Relaxed surfaces of Al8Pt4TiZnNi6 (P4/mmm)

Miller indices refer to the conventional cell with roughly a = 4.0 Å, c = 31.8 Å. A slab's termination, or an adsorbate's site, needn't be the most stable one. Unless it was free, the lattice is the bulk crystal's, which may come from another functional.

A (1 1 10) slab (64 Al, 48 Ni, 32 Pt, 8 Ti and 8 Zn atoms), relaxed in RPBE with the first 80 atoms held:
160
Lattice="5.792 0 0 0 43.3291 0 0 0 22.2911" pbc="T T F"
Al 0 16.635 9.522
Al 2.896 16.614 9.504
Ni 1.448 14.563 9.608
Ni 4.344 14.563 9.608
Pt 1.448 18.885 9.598
Pt 4.344 18.885 9.598
Al 0 12.5 9.7
Al 2.896 12.496 9.697
Ni 1.448 10.433 9.79
Ni 4.344 10.433 9.79
Ti 0 21.253 9.779
Zn 2.896 21.261 9.786
Al 0 8.367 9.88
Al 2.896 8.372 9.884
Ni 1.448 6.309 9.978
Ni 4.344 6.309 9.978
Pt 1.448 23.649 9.985
Pt 4.344 23.649 9.985
Al 0 4.244 10.068
Al 2.896 4.244 10.068
Al 0 25.908 10.068
Al 2.896 25.908 10.068
Ni 1.448 2.179 10.159
Ni 4.344 2.179 10.159
Pt 1.448 28.168 10.152
Pt 4.344 28.168 10.152
Al 0 0.12 10.257
Al 2.896 0.116 10.253
Ni 1.448 41.383 10.347
Ni 4.344 41.383 10.347
Ti 0 30.563 10.358
Zn 2.896 30.555 10.351
Al 0 39.317 10.437
Al 2.896 39.321 10.44
Pt 1.448 32.931 10.539
Pt 4.344 32.931 10.539
Ni 1.448 37.253 10.529
Ni 4.344 37.253 10.529
Al 0 35.182 10.615
Al 2.896 35.202 10.633
Al 0 14.679 11.658
Al 2.896 14.699 11.676
Ni 1.448 12.628 11.762
Ni 4.344 12.628 11.762
Pt 1.448 16.95 11.752
Pt 4.344 16.95 11.752
Ni 1.448 8.498 11.944
Ni 4.344 8.498 11.944
Al 0 10.56 11.851
Al 2.896 10.564 11.854
Zn 0 19.326 11.941
Ti 2.896 19.318 11.933
Al 0 6.436 12.038
Al 2.896 6.432 12.035
Ni 1.448 4.373 12.132
Ni 4.344 4.373 12.132
Pt 1.448 21.713 12.139
Pt 4.344 21.713 12.139
Al 0 2.308 12.223
Al 2.896 2.308 12.223
Al 0 23.973 12.223
Al 2.896 23.973 12.223
Ni 1.448 0.243 12.314
Ni 4.344 0.243 12.314
Pt 1.448 26.232 12.306
Pt 4.344 26.232 12.306
Al 0 41.509 12.407
Al 2.896 41.514 12.411
Zn 0 28.62 12.505
Ti 2.896 28.628 12.512
Ni 1.448 39.448 12.501
Ni 4.344 39.448 12.501
Al 0 37.385 12.594
Al 2.896 37.381 12.591
Pt 1.448 30.996 12.693
Pt 4.344 30.996 12.693
Ni 1.448 35.318 12.683
Ni 4.344 35.318 12.683
Al 2.896 33.246 12.769
Al 0 33.267 12.787
Al 0 18.891 7.321
Al 2.896 18.945 7.379
Al 0 14.598 7.453
Al 2.896 14.587 7.468
Ni 1.427 16.732 7.529
Ni 4.365 16.732 7.529
Zn 0 23.546 7.517
Al 0 10.391 7.641
Al 2.896 10.389 7.633
Pt 1.444 21.191 7.567
Pt 4.348 21.191 7.567
Ni 1.452 12.485 7.721
Ni 4.34 12.485 7.721
Ti 2.896 23.537 7.717
Al 0 6.23 7.826
Al 2.896 6.237 7.826
Al 0 28.161 7.811
Ni 1.448 8.315 7.913
Ni 4.344 8.315 7.913
Pt 1.436 25.922 7.935
Pt 4.356 25.922 7.935
Al 2.896 28.158 7.898
Al 0 2.104 8.01
Al 2.896 2.096 8.011
Zn 0 32.709 8.048
Ni 1.452 4.172 8.099
Ni 4.34 4.172 8.099
Pt 1.445 30.382 8.12
Pt 4.347 30.382 8.12
Al 0 41.305 8.195
Al 2.896 41.318 8.192
Ni 1.443 0.047 8.285
Ni 4.349 0.047 8.285
Ti 2.896 32.693 8.262
Al 0 37.234 8.304
Al 2.896 37.197 8.328
Pt 1.443 35.051 8.48
Pt 4.349 35.051 8.48
Ni 1.458 39.263 8.469
Ni 4.334 39.263 8.469
Ni 1.438 10.618 13.822
Ni 4.354 10.618 13.822
Pt 1.453 14.83 13.811
Pt 4.339 14.83 13.811
Ni 1.453 6.505 14.006
Ni 4.339 6.505 14.006
Al 2.896 12.647 13.987
Al 0 12.684 13.963
Ti 0 17.188 14.029
Al 0 8.563 14.099
Al 2.896 8.576 14.096
Ni 1.444 2.38 14.192
Ni 4.348 2.38 14.192
Zn 2.896 17.172 14.243
Pt 1.451 19.499 14.171
Pt 4.341 19.499 14.171
Al 2.896 4.448 14.281
Al 0 4.456 14.281
Al 0 21.723 14.393
Pt 1.46 23.959 14.356
Pt 4.332 23.959 14.356
Ni 1.448 41.566 14.378
Ni 4.344 41.566 14.378
Al 0 0.315 14.465
Al 2.896 0.322 14.465
Al 2.896 21.72 14.48
Ti 0 26.344 14.574
Ni 1.444 37.396 14.57
Ni 4.348 37.396 14.57
Pt 1.452 28.69 14.724
Pt 4.34 28.69 14.724
Al 0 39.492 14.658
Al 2.896 39.49 14.65
Zn 2.896 26.335 14.775
Ni 1.469 33.149 14.762
Ni 4.323 33.149 14.762
Al 0 35.294 14.823
Al 2.896 35.283 14.839
Al 0 30.936 14.912
Al 2.896 30.99 14.97

A (1 1 10) slab (64 Al, 48 Ni, 32 Pt, 8 Ti and 8 Zn atoms), relaxed in RPBE with the first 80 atoms held:
160
Lattice="5.792 0 0 0 43.3291 0 0 0 22.2911" pbc="T T F"
Al 0 18.891 6.071
Al 2.896 18.945 6.129
Al 0 14.598 6.203
Al 2.896 14.587 6.218
Ni 1.427 16.732 6.279
Ni 4.365 16.732 6.279
Pt 1.444 21.191 6.317
Pt 4.348 21.191 6.317
Zn 0 23.546 6.267
Al 0 10.391 6.391
Al 2.896 10.389 6.383
Ni 1.452 12.485 6.471
Ni 4.34 12.485 6.471
Ti 2.896 23.537 6.467
Al 0 6.23 6.576
Al 2.896 6.237 6.576
Al 0 28.161 6.561
Al 2.896 28.158 6.648
Ni 1.448 8.315 6.663
Ni 4.344 8.315 6.663
Pt 1.436 25.922 6.685
Pt 4.356 25.922 6.685
Al 0 2.104 6.76
Al 2.896 2.096 6.761
Ni 1.452 4.172 6.849
Ni 4.34 4.172 6.849
Zn 0 32.709 6.798
Pt 1.445 30.382 6.87
Pt 4.347 30.382 6.87
Al 0 41.305 6.945
Al 2.896 41.318 6.942
Ni 1.443 0.047 7.035
Ni 4.349 0.047 7.035
Ti 2.896 32.693 7.012
Al 0 37.234 7.054
Al 2.896 37.197 7.078
Pt 1.443 35.051 7.23
Pt 4.349 35.051 7.23
Ni 1.458 39.263 7.219
Ni 4.334 39.263 7.219
Al 0 16.635 8.272
Al 2.896 16.614 8.254
Pt 1.448 18.885 8.348
Pt 4.344 18.885 8.348
Al 2.896 12.496 8.447
Ni 1.448 14.563 8.358
Ni 4.344 14.563 8.358
Ni 1.448 10.433 8.54
Ni 4.344 10.433 8.54
Al 0 12.5 8.45
Ti 0 21.253 8.529
Zn 2.896 21.261 8.536
Al 0 8.367 8.63
Al 2.896 8.372 8.634
Ni 1.448 6.309 8.728
Ni 4.344 6.309 8.728
Pt 1.448 23.649 8.735
Pt 4.344 23.649 8.735
Al 0 4.244 8.818
Al 2.896 4.244 8.818
Al 0 25.908 8.818
Al 2.896 25.908 8.818
Ni 1.448 2.179 8.909
Ni 4.344 2.179 8.909
Pt 1.448 28.168 8.902
Pt 4.344 28.168 8.902
Al 0 0.12 9.007
Al 2.896 0.116 9.003
Ti 0 30.563 9.108
Zn 2.896 30.555 9.101
Ni 1.448 41.383 9.097
Ni 4.344 41.383 9.097
Al 0 39.317 9.187
Al 2.896 39.321 9.19
Pt 1.448 32.931 9.289
Pt 4.344 32.931 9.289
Ni 1.448 37.253 9.279
Ni 4.344 37.253 9.279
Al 0 35.182 9.365
Al 2.896 35.202 9.383
Ni 1.461 12.543 10.497
Ni 4.331 12.543 10.497
Al 0 14.609 10.471
Al 2.896 14.651 10.451
Pt 1.445 16.875 10.473
Pt 4.347 16.875 10.473
Al 0 10.496 10.609
Al 2.896 10.485 10.621
Ni 1.446 8.423 10.672
Ni 4.346 8.423 10.672
Zn 0 19.277 10.668
Al 0 6.357 10.801
Al 2.896 6.359 10.796
Ti 2.896 19.22 10.754
Pt 1.46 21.629 10.829
Pt 4.332 21.629 10.829
Ni 1.449 4.286 10.851
Ni 4.343 4.286 10.851
Ni 1.448 0.145 11.036
Ni 4.344 0.145 11.036
Al 0 2.222 10.982
Al 2.896 2.221 10.985
Al 0 23.844 11.048
Al 2.896 23.87 10.983
Pt 1.444 26.117 11.045
Pt 4.348 26.117 11.045
Zn 0 28.52 11.211
Ni 1.447 39.326 11.224
Ni 4.345 39.326 11.224
Al 0 41.407 11.173
Al 2.896 41.408 11.173
Ti 2.896 28.493 11.283
Pt 1.455 30.874 11.394
Pt 4.337 30.874 11.394
Ni 1.446 35.173 11.416
Ni 4.346 35.173 11.416
Al 0 37.252 11.355
Al 2.896 37.251 11.362
Al 2.896 33.086 11.505
Al 0 33.088 11.571
Ni 1.435 10.531 12.579
Ni 4.358 10.531 12.579
Pt 1.455 14.75 12.59
Pt 4.337 14.75 12.59
Al 0 12.599 12.711
Al 2.896 12.559 12.734
Ni 1.454 6.412 12.761
Ni 4.338 6.412 12.761
Al 0 8.474 12.842
Al 2.896 8.489 12.838
Ti 0 17.112 12.768
Ni 1.444 2.278 12.946
Ni 4.348 2.278 12.946
Pt 1.443 19.419 12.94
Pt 4.349 19.419 12.94
Al 0 4.361 13.017
Al 2.896 4.352 13.018
Zn 2.896 17.084 12.996
Al 0 21.635 13.127
Pt 1.467 23.859 13.143
Pt 4.325 23.859 13.143
Ni 1.448 41.451 13.134
Ni 4.344 41.451 13.134
Al 0 0.209 13.202
Al 2.896 0.215 13.201
Al 2.896 21.626 13.235
Ti 0 26.244 13.323
Ni 1.441 37.268 13.329
Ni 4.351 37.268 13.329
Al 0 39.373 13.394
Al 2.896 39.37 13.384
Zn 2.896 26.236 13.522
Pt 1.444 28.587 13.466
Pt 4.348 28.587 13.466
Ni 1.483 33.02 13.521
Ni 4.309 33.02 13.521
Al 0 30.83 13.645
Al 0 35.162 13.557
Al 2.896 35.155 13.574
Al 2.896 30.871 13.717

A (1 1 10) slab with C added as an adsorbate (64 Al, 1 C, 48 Ni, 32 Pt, 8 Ti and 8 Zn atoms), relaxed in RPBE with the first 80 atoms held:
161
Lattice="5.792 0 0 0 43.3291 0 0 0 22.2911" pbc="T T F"
Al 0 18.891 6.071
Al 2.896 18.945 6.129
Al 0 14.598 6.203
Al 2.896 14.587 6.218
Ni 1.427 16.732 6.279
Ni 4.365 16.732 6.279
Pt 1.444 21.191 6.317
Pt 4.348 21.191 6.317
Zn 0 23.546 6.267
Al 0 10.391 6.391
Al 2.896 10.389 6.383
Ni 1.452 12.485 6.471
Ni 4.34 12.485 6.471
Ti 2.896 23.537 6.467
Al 0 6.23 6.576
Al 2.896 6.237 6.576
Al 0 28.161 6.561
Al 2.896 28.158 6.648
Ni 1.448 8.315 6.663
Ni 4.344 8.315 6.663
Pt 1.436 25.922 6.685
Pt 4.356 25.922 6.685
Al 0 2.104 6.76
Al 2.896 2.096 6.761
Ni 1.452 4.172 6.849
Ni 4.34 4.172 6.849
Zn 0 32.709 6.798
Pt 1.445 30.382 6.87
Pt 4.347 30.382 6.87
Al 0 41.305 6.945
Al 2.896 41.318 6.942
Ni 1.443 0.047 7.035
Ni 4.349 0.047 7.035
Ti 2.896 32.693 7.012
Al 0 37.234 7.054
Al 2.896 37.197 7.078
Pt 1.443 35.051 7.23
Pt 4.349 35.051 7.23
Ni 1.458 39.263 7.219
Ni 4.334 39.263 7.219
Al 0 16.635 8.272
Al 2.896 16.614 8.254
Pt 1.448 18.885 8.348
Pt 4.344 18.885 8.348
Al 2.896 12.496 8.447
Ni 1.448 14.563 8.358
Ni 4.344 14.563 8.358
Ni 1.448 10.433 8.54
Ni 4.344 10.433 8.54
Al 0 12.5 8.45
Ti 0 21.253 8.529
Zn 2.896 21.261 8.536
Al 0 8.367 8.63
Al 2.896 8.372 8.634
Ni 1.448 6.309 8.728
Ni 4.344 6.309 8.728
Pt 1.448 23.649 8.735
Pt 4.344 23.649 8.735
Al 0 4.244 8.818
Al 2.896 4.244 8.818
Al 0 25.908 8.818
Al 2.896 25.908 8.818
Ni 1.448 2.179 8.909
Ni 4.344 2.179 8.909
Pt 1.448 28.168 8.902
Pt 4.344 28.168 8.902
Al 0 0.12 9.007
Al 2.896 0.116 9.003
Ti 0 30.563 9.108
Zn 2.896 30.555 9.101
Ni 1.448 41.383 9.097
Ni 4.344 41.383 9.097
Al 0 39.317 9.187
Al 2.896 39.321 9.19
Pt 1.448 32.931 9.289
Pt 4.344 32.931 9.289
Ni 1.448 37.253 9.279
Ni 4.344 37.253 9.279
Al 0 35.182 9.365
Al 2.896 35.202 9.383
Al 2.896 14.647 10.449
Ni 1.463 12.54 10.497
Ni 4.329 12.54 10.497
Al 0 14.605 10.468
Pt 1.445 16.874 10.472
Pt 4.347 16.874 10.472
Al 0 10.492 10.605
Al 2.896 10.48 10.619
Ni 1.446 8.419 10.67
Ni 4.346 8.419 10.67
Zn 0 19.28 10.668
Ni 1.449 4.282 10.849
Ni 4.343 4.282 10.849
Al 0 6.354 10.799
Al 2.896 6.355 10.794
Ti 2.896 19.218 10.755
Pt 1.46 21.633 10.828
Pt 4.332 21.633 10.828
Ni 1.447 0.137 11.033
Ni 4.345 0.137 11.033
Al 0 2.219 10.981
Al 2.896 2.216 10.983
Al 0 23.851 11.045
Al 2.896 23.88 10.98
Pt 1.444 26.131 11.056
Pt 4.348 26.131 11.056
Zn 0 28.522 11.211
Ni 1.452 39.309 11.237
Ni 4.34 39.309 11.237
Al 0 41.394 11.173
Al 2.896 41.398 11.171
Ti 2.896 28.5 11.298
Al 0 37.259 11.339
Pt 1.451 30.891 11.396
Pt 4.341 30.891 11.396
Al 2.896 33.107 11.444
Ni 1.422 35.183 11.416
Ni 4.37 35.183 11.416
Al 2.896 37.246 11.362
Al 0 33.089 11.635
Ni 1.434 10.527 12.578
Ni 4.358 10.527 12.578
Pt 1.455 14.748 12.587
Pt 4.337 14.748 12.587
Al 0 12.596 12.71
Al 2.896 12.556 12.734
Ni 1.454 6.406 12.76
Ni 4.338 6.406 12.76
Al 0 8.469 12.836
Al 2.896 8.485 12.833
Ti 0 17.108 12.765
Ni 1.443 2.271 12.944
Ni 4.349 2.271 12.944
Pt 1.442 19.416 12.94
Pt 4.35 19.416 12.94
Al 2.896 4.346 13.016
Al 0 4.354 13.014
Zn 2.896 17.081 12.996
Al 0 21.634 13.128
Pt 1.468 23.858 13.141
Pt 4.324 23.858 13.141
Ni 1.452 41.443 13.134
Ni 4.34 41.443 13.134
Al 0 0.201 13.195
Al 2.896 0.21 13.195
Al 2.896 21.622 13.231
Ti 0 26.228 13.33
Ni 1.416 37.25 13.33
Ni 4.376 37.25 13.33
Al 2.896 39.347 13.391
Al 0 39.373 13.399
Zn 2.896 26.244 13.53
Pt 1.435 28.591 13.483
Pt 4.357 28.591 13.483
Al 2.896 35.224 13.544
Al 0 30.845 13.65
Ni 1.717 32.994 13.591
Ni 4.075 32.994 13.591
Al 0 35.126 13.603
Al 2.896 30.776 13.7
C 0 32.996 13.996

A (1 1 10) slab with C added as an adsorbate (64 Al, 1 C, 48 Ni, 32 Pt, 8 Ti and 8 Zn atoms), relaxed in RPBE with the first 80 atoms held:
161
Lattice="5.792 0 0 0 43.3291 0 0 0 22.2911" pbc="T T F"
Al 0 18.891 6.071
Al 2.896 18.945 6.129
Al 0 14.598 6.203
Al 2.896 14.587 6.218
Ni 1.427 16.732 6.279
Ni 4.365 16.732 6.279
Pt 1.444 21.191 6.317
Pt 4.348 21.191 6.317
Zn 0 23.546 6.267
Al 0 10.391 6.391
Al 2.896 10.389 6.383
Ni 1.452 12.485 6.471
Ni 4.34 12.485 6.471
Ti 2.896 23.537 6.467
Al 0 6.23 6.576
Al 2.896 6.237 6.576
Al 0 28.161 6.561
Al 2.896 28.158 6.648
Ni 1.448 8.315 6.663
Ni 4.344 8.315 6.663
Pt 1.436 25.922 6.685
Pt 4.356 25.922 6.685
Al 0 2.104 6.76
Al 2.896 2.096 6.761
Ni 1.452 4.172 6.849
Ni 4.34 4.172 6.849
Zn 0 32.709 6.798
Pt 1.445 30.382 6.87
Pt 4.347 30.382 6.87
Al 0 41.305 6.945
Al 2.896 41.318 6.942
Ni 1.443 0.047 7.035
Ni 4.349 0.047 7.035
Ti 2.896 32.693 7.012
Al 0 37.234 7.054
Al 2.896 37.197 7.078
Pt 1.443 35.051 7.23
Pt 4.349 35.051 7.23
Ni 1.458 39.263 7.219
Ni 4.334 39.263 7.219
Al 0 16.635 8.272
Al 2.896 16.614 8.254
Pt 1.448 18.885 8.348
Pt 4.344 18.885 8.348
Al 2.896 12.496 8.447
Ni 1.448 14.563 8.358
Ni 4.344 14.563 8.358
Ni 1.448 10.433 8.54
Ni 4.344 10.433 8.54
Al 0 12.5 8.45
Ti 0 21.253 8.529
Zn 2.896 21.261 8.536
Al 0 8.367 8.63
Al 2.896 8.372 8.634
Ni 1.448 6.309 8.728
Ni 4.344 6.309 8.728
Pt 1.448 23.649 8.735
Pt 4.344 23.649 8.735
Al 0 4.244 8.818
Al 2.896 4.244 8.818
Al 0 25.908 8.818
Al 2.896 25.908 8.818
Ni 1.448 2.179 8.909
Ni 4.344 2.179 8.909
Pt 1.448 28.168 8.902
Pt 4.344 28.168 8.902
Al 0 0.12 9.007
Al 2.896 0.116 9.003
Ti 0 30.563 9.108
Zn 2.896 30.555 9.101
Ni 1.448 41.383 9.097
Ni 4.344 41.383 9.097
Al 0 39.317 9.187
Al 2.896 39.321 9.19
Pt 1.448 32.931 9.289
Pt 4.344 32.931 9.289
Ni 1.448 37.253 9.279
Ni 4.344 37.253 9.279
Al 0 35.182 9.365
Al 2.896 35.202 9.383
Al 2.896 14.629 10.446
Ni 1.463 12.527 10.498
Ni 4.329 12.527 10.498
Al 0 14.585 10.467
Pt 1.443 16.847 10.472
Pt 4.349 16.847 10.472
Al 0 10.487 10.602
Al 2.896 10.473 10.616
Ni 1.446 8.422 10.668
Ni 4.346 8.422 10.668
Zn 0 19.243 10.657
Ti 2.896 19.192 10.73
Ni 1.449 4.308 10.846
Ni 4.343 4.308 10.846
Al 0 6.367 10.798
Al 2.896 6.368 10.792
Pt 1.46 21.589 10.815
Pt 4.332 21.589 10.815
Ni 1.448 0.193 11.028
Ni 4.344 0.193 11.028
Al 0 2.255 10.977
Al 2.896 2.255 10.98
Al 2.896 23.856 10.987
Al 0 23.817 11.051
Pt 1.437 26.096 11.067
Pt 4.355 26.096 11.067
Zn 0 28.529 11.162
Ti 2.896 28.504 11.201
Ni 1.447 39.398 11.219
Ni 4.345 39.398 11.219
Al 0 41.466 11.164
Al 2.896 41.465 11.161
Al 0 37.329 11.328
Al 2.896 37.34 11.338
Ni 1.447 35.253 11.411
Ni 4.345 35.253 11.411
Pt 1.458 30.933 11.463
Pt 4.334 30.933 11.463
Al 2.896 33.144 11.487
Al 0 33.155 11.64
Ni 1.433 10.507 12.576
Ni 4.359 10.507 12.576
Pt 1.458 14.689 12.59
Pt 4.334 14.689 12.59
Al 2.896 12.511 12.745
Al 0 12.554 12.718
Ni 1.454 6.425 12.76
Ni 4.338 6.425 12.76
Al 0 8.469 12.842
Al 2.896 8.485 12.839
Ti 0 17.001 12.772
Ni 1.443 2.333 12.942
Ni 4.349 2.333 12.942
Pt 1.44 19.29 12.926
Pt 4.352 19.29 12.926
Al 0 4.393 13.019
Al 2.896 4.385 13.021
Zn 2.896 16.987 13.004
Al 0 21.471 13.112
Ni 1.455 41.564 13.124
Ni 4.337 41.564 13.124
Al 0 0.287 13.199
Al 2.896 0.298 13.2
Al 2.896 21.444 13.22
Pt 1.47 23.654 13.164
Pt 4.322 23.654 13.164
Ni 1.422 37.476 13.297
Ni 4.37 37.476 13.297
Ti 0 25.918 13.352
Pt 1.445 28.234 13.406
Pt 4.347 28.234 13.406
Al 0 39.533 13.394
Al 2.896 39.511 13.382
Zn 2.896 25.94 13.539
Al 0 30.377 13.532
Al 2.896 35.495 13.518
Ni 1.608 33.36 13.575
Ni 4.185 33.36 13.575
Al 0 35.41 13.551
Al 2.896 30.303 13.758
C 2.896 32.219 14.17
